Relaxed surfaces of KZr6Se8 (P-3)

Miller indices refer to the conventional cell with roughly a = 10.4 Å, c = 3.8 Å. A slab's termination, or an adsorbate's site, needn't be the most stable one. Unless it was free, the lattice is the bulk crystal's, which may come from another functional.

A (10-10) slab with Se6Zr4 beyond the crystal's formula (KSe14Zr10), relaxed in r2SCAN:
25
Lattice="3.7733 0 0 0 10.4072 0 0 0 28.2413" pbc="T T F"
Se 2.817 1.871 7.863
Se 0.928 5.095 7.899
Se 0.928 8.857 8.268
Zr 2.814 6.947 8.538
Zr 0.93 0.893 9.474
Zr 2.816 3.94 9.553
Zr 0.928 8.263 10.949
Se 2.807 6.266 11.088
Se 2.818 10.24 11.165
Se 0.929 2.97 11.253
Zr 0.935 0.693 12.97
Se 0.954 8.485 13.735
K 0 5.204 14.121
Se 2.82 1.922 14.506
Zr 2.838 9.714 15.271
Se 2.844 7.437 16.988
Se 0.955 0.167 17.076
Se 0.966 4.141 17.153
Zr 2.845 2.144 17.292
Zr 0.957 6.467 18.689
Zr 2.843 9.515 18.767
Zr 0.959 3.461 19.703
Se 2.845 1.551 19.973
Se 2.845 5.312 20.342
Se 0.957 8.537 20.379

A (10-10) slab with KSe4Zr2 beyond the crystal's formula (K4Se28Zr20), relaxed in r2SCAN:
52
Lattice="7.5467 0 0 0 10.4072 0 0 0 33.5858" pbc="T T F"
K 0.92 0.461 8.454
Se 2.825 1.903 10.478
Se 6.575 1.904 10.479
Se 0.923 5.129 10.597
Se 4.697 5.115 10.601
Se 0.923 8.88 10.949
Se 4.697 8.885 10.924
Zr 2.825 6.965 11.28
Zr 6.566 6.965 11.281
Zr 4.701 0.947 12.164
Zr 0.926 0.982 12.2
Zr 2.805 3.916 12.243
Zr 6.592 3.915 12.245
Zr 0.924 8.268 13.622
Zr 4.697 8.269 13.609
Se 2.803 6.267 13.815
Se 6.572 6.267 13.815
Se 2.816 10.255 13.816
Se 6.588 10.256 13.821
Se 0.927 3.029 13.978
Se 4.698 3.002 13.95
Zr 0.938 0.721 15.606
Zr 4.701 0.714 15.611
Se 0.955 8.519 16.406
Se 4.726 8.514 16.401
K 0 5.204 16.793
K 3.773 5.204 16.793
Se 2.821 1.893 17.185
Se 6.592 1.888 17.179
Zr 2.846 9.693 17.975
Zr 6.609 9.686 17.98
Se 2.849 7.406 19.636
Se 6.619 7.378 19.608
Se 0.959 0.151 19.765
Se 4.731 0.152 19.77
Se 0.975 4.14 19.77
Se 4.744 4.14 19.771
Zr 2.849 2.138 19.977
Zr 6.623 2.139 19.964
Zr 0.955 6.492 21.341
Zr 4.742 6.492 21.343
Zr 6.62 9.425 21.386
Zr 2.845 9.46 21.422
Zr 0.981 3.442 22.305
Zr 4.722 3.442 22.305
Se 6.624 1.528 22.637
Se 2.85 1.523 22.661
Se 2.85 5.292 22.984
Se 6.624 5.278 22.989
Se 0.971 8.503 23.107
Se 4.722 8.504 23.107
K 6.627 9.946 25.132

A (10-10) slab with KSe6Zr2 beyond the crystal's formula (K4Se30Zr20), relaxed in r2SCAN:
54
Lattice="7.5467 0 0 0 10.4072 0 0 0 33.5858" pbc="T T F"
Se 6.64 7.33 8.086
K 0.391 10.262 8.215
Se 6.589 1.809 10.449
Se 2.812 1.808 10.512
Se 0.979 5.015 10.546
Se 4.673 5.009 10.543
Zr 6.593 6.945 10.48
Se 0.996 8.816 11.035
Se 4.652 8.82 11
Zr 2.835 6.877 11.232
Zr 6.605 3.877 12.144
Zr 0.911 0.935 12.189
Zr 4.727 0.913 12.161
Zr 2.819 3.888 12.234
Se 6.597 6.385 13.48
Zr 1.006 8.252 13.676
Zr 4.64 8.252 13.658
Se 2.816 6.218 13.788
Se 6.597 10.194 13.841
Se 2.821 10.267 13.825
Se 0.898 2.997 13.944
Se 4.75 2.982 13.922
Zr 0.942 0.703 15.636
Zr 4.707 0.691 15.617
Se 0.968 8.495 16.427
Se 4.706 8.484 16.418
K 0 5.204 16.793
K 3.773 5.204 16.793
Se 2.84 1.924 17.168
Se 6.579 1.912 17.159
Zr 6.605 9.705 17.95
Zr 2.839 9.716 17.968
Se 6.648 7.41 19.642
Se 0.949 0.213 19.745
Se 2.796 7.425 19.664
Se 4.726 0.14 19.761
Se 4.731 4.189 19.798
Zr 2.906 2.155 19.927
Zr 6.541 2.155 19.91
Se 0.95 4.022 20.105
Zr 0.941 6.53 21.442
Zr 4.728 6.519 21.352
Zr 2.819 9.495 21.425
Zr 6.635 9.472 21.397
Zr 4.712 3.53 22.354
Se 2.895 1.587 22.586
Se 6.551 1.591 22.551
Se 2.873 5.398 23.043
Se 6.568 5.392 23.04
Zr 0.954 3.462 23.106
Se 0.957 8.598 23.137
Se 4.735 8.599 23.074
K 7.155 0.145 25.371
Se 0.907 3.077 25.5

A (10-10) slab with Se16Zr10 beyond the crystal's formula (K2Se32Zr22), relaxed in r2SCAN:
56
Lattice="3.7733 0 0 0 20.8144 0 0 0 34.5062" pbc="T T F"
Se 0.94 18.716 7.701
Se 2.826 1.381 8.699
Zr 2.826 19.663 9.119
Se 2.825 7.135 10.954
Se 0.935 10.391 11.028
Se 2.823 17.525 10.985
Zr 2.827 1.753 11.238
Se 0.941 20.562 11.158
Se 0.94 3.692 11.324
Se 0.935 14.163 11.462
Zr 2.821 12.241 11.68
Zr 0.938 6.161 12.556
Zr 2.823 9.202 12.656
Zr 0.936 16.63 12.704
Zr 2.828 19.512 12.806
Se 2.826 1.212 13.998
Zr 0.94 3.151 14.008
Zr 0.932 13.516 14.116
Se 2.826 5.1 14.238
Se 2.813 11.516 14.219
Se 2.822 15.493 14.33
Se 0.937 8.215 14.354
Se 0.942 18.655 14.556
Zr 0.94 5.938 16.056
Zr 0.937 16.324 16.142
Se 0.952 3.313 16.776
Se 0.95 13.695 16.895
K 0 0 17.253
K 0 10.407 17.253
Se 2.823 7.119 17.612
Se 2.821 17.502 17.73
Zr 2.836 4.491 18.364
Zr 2.833 14.877 18.45
Se 2.831 2.159 19.95
Se 0.951 5.321 20.177
Se 2.837 12.6 20.152
Se 0.96 9.298 20.287
Se 0.947 15.715 20.268
Zr 2.841 7.298 20.39
Zr 2.834 17.663 20.498
Se 0.947 19.602 20.508
Zr 0.945 1.302 21.7
Zr 2.837 4.184 21.803
Zr 0.951 11.612 21.851
Zr 2.835 14.654 21.95
Zr 0.952 8.574 22.826
Se 2.839 6.652 23.044
Se 2.834 17.122 23.182
Se 2.833 0.253 23.348
Zr 0.946 19.061 23.268
Se 0.95 3.29 23.521
Se 2.838 10.423 23.478
Se 0.949 13.68 23.553
Zr 0.947 1.152 25.387
Se 0.947 19.434 25.807
Se 2.834 2.099 26.805

A (10-10) slab with K3Se8Zr4 beyond the crystal's formula (K6Se32Zr22), relaxed in r2SCAN:
60
Lattice="3.7733 0 0 0 20.8144 0 0 0 34.5062" pbc="T T F"
Se 0.938 19.031 7.703
Se 2.825 1.64 8.72
K 2.825 4.73 8.935
K 0.942 16.135 8.863
Zr 2.825 19.987 9.25
Se 2.822 7.243 10.825
Se 2.824 17.6 10.961
Se 0.932 10.464 11.053
Se 0.939 20.652 11.244
Se 0.937 3.782 11.34
Se 0.931 14.218 11.449
Zr 2.824 1.826 11.462
Zr 2.817 12.286 11.776
Zr 0.936 6.306 12.541
Zr 2.82 9.19 12.654
Zr 0.936 16.731 12.754
Zr 2.827 19.495 12.892
Zr 0.937 3.158 13.969
Se 2.821 1.191 14.115
Zr 0.93 13.548 14.112
Se 2.824 5.145 14.168
Se 2.808 11.543 14.291
Se 2.822 15.533 14.342
Se 0.935 8.298 14.376
Se 0.943 18.686 14.656
Zr 0.938 5.987 15.979
Zr 0.938 16.337 16.159
Se 0.949 3.373 16.734
Se 0.951 13.716 16.917
K 0 0 17.253
K 0 10.407 17.253
Se 2.823 7.098 17.59
Se 2.824 17.441 17.772
Zr 2.836 4.477 18.347
Zr 2.835 14.828 18.527
Se 2.83 2.128 19.85
Se 2.839 12.516 20.13
Se 0.951 5.282 20.164
Se 0.965 9.272 20.216
Se 0.949 15.67 20.338
Zr 2.843 7.266 20.395
Se 0.953 19.623 20.391
Zr 2.837 17.656 20.537
Zr 0.946 1.319 21.614
Zr 2.837 4.083 21.753
Zr 0.953 11.624 21.852
Zr 2.837 14.508 21.966
Zr 0.956 8.528 22.73
Zr 0.949 18.989 23.044
Se 2.842 6.596 23.057
Se 2.836 17.033 23.166
Se 2.835 0.163 23.262
Se 0.949 3.214 23.546
Se 2.842 10.351 23.453
Se 0.951 13.572 23.682
Zr 0.948 0.827 25.257
K 2.831 4.679 25.643
K 0.948 16.084 25.571
Se 0.949 19.174 25.786
Se 2.835 1.783 26.803
